Relaxed point defects in NiHfO3 (R-3)

Each is one defect in a periodic cell, named by the atoms that it adds and removes. Nearby atoms may have rearranged, and its site needn't be the most stable one. Unless it was free, the lattice is the bulk crystal's, which may come from another functional.

One O vacancy (Hf16Ni16O47), relaxed in r2SCAN+U:
79
Lattice="5.2963 -9.1735 0 -15.889 9.1735 0 5.2963 -3.0578 -9.3137" pbc="T T T"
Ni 2.639 -4.596 -9.079
Ni -5.297 -0.005 -9.066
Ni 0 -0.005 -9.068
Ni -7.943 4.583 -9.073
O 6.106 -7.488 -8.132
O 3.708 -6.132 -8.136
O 0.776 -4.729 -8.136
O -1.853 -2.903 -8.118
O 3.438 -2.896 -8.147
O -4.241 -1.565 -8.119
O 1.05 -1.538 -8.123
O -1.885 -0.161 -8.114
O -7.166 -0.147 -8.133
O -4.488 1.686 -8.131
O -6.885 3.037 -8.136
O -9.8 4.444 -8.127
Hf 2.644 -7.63 -7.315
Hf -0.004 -3.061 -7.316
Hf -7.94 1.527 -7.318
Hf -10.629 6.099 -7.344
Hf -2.653 -1.514 -6.659
Hf 7.942 -10.697 -6.641
Hf -0.008 -6.11 -6.643
Hf 5.31 -6.125 -6.646
O 4.533 -4.434 -5.851
O 7.162 -9.03 -5.828
O 4.239 -7.628 -5.831
O 1.84 -6.273 -5.838
O -0.792 -4.438 -5.836
O 1.587 -3.04 -5.834
O -6.095 -1.695 -5.85
O -0.838 -1.697 -5.822
O -3.428 0.135 -5.829
O -6.352 1.542 -5.834
O -8.752 2.898 -5.829
Ni 2.658 -4.577 -4.895
Ni -2.728 -4.498 -4.934
Ni -5.299 -0.007 -4.901
Ni -0.003 -0.003 -4.893
Ni -5.165 -3.073 -4.505
Ni -0.006 -3.068 -4.412
Ni -7.941 1.541 -4.408
Ni -2.648 1.528 -4.409
O 3.461 -5.961 -3.484
O 1.053 -4.611 -3.483
O -1.87 -3.203 -3.482
O -4.471 -1.367 -3.496
O 0.809 -1.375 -3.481
O -6.885 -0.021 -3.484
O -1.59 -0.017 -3.476
O -9.812 1.384 -3.477
O -4.515 1.384 -3.48
O -7.13 3.204 -3.457
O -9.532 4.555 -3.479
O -12.469 5.967 -3.488
Hf -2.647 -1.532 -2.659
Hf -10.596 3.052 -2.655
Hf -5.295 3.054 -2.657
Hf -13.233 7.632 -2.673
Hf 2.651 -4.583 -2.001
Hf -5.297 -0.006 -2
Hf 0.006 -0.006 -1.995
Hf -7.942 4.571 -2.005
O 4.517 -7.51 -1.17
O 1.593 -6.097 -1.173
O -0.812 -4.753 -1.164
O -3.427 -2.923 -1.179
O 1.866 -2.918 -1.175
O -6.352 -1.517 -1.179
O -1.054 -1.514 -1.171
O -8.752 -0.164 -1.175
O -3.462 -0.164 -1.175
O -6.072 1.658 -1.161
O -9.003 3.068 -1.165
O -11.406 4.421 -1.173
Ni 0 -3.063 -0.243
Ni -7.951 1.515 -0.244
Ni -2.656 1.531 -0.244
Ni -10.591 6.11 -0.244
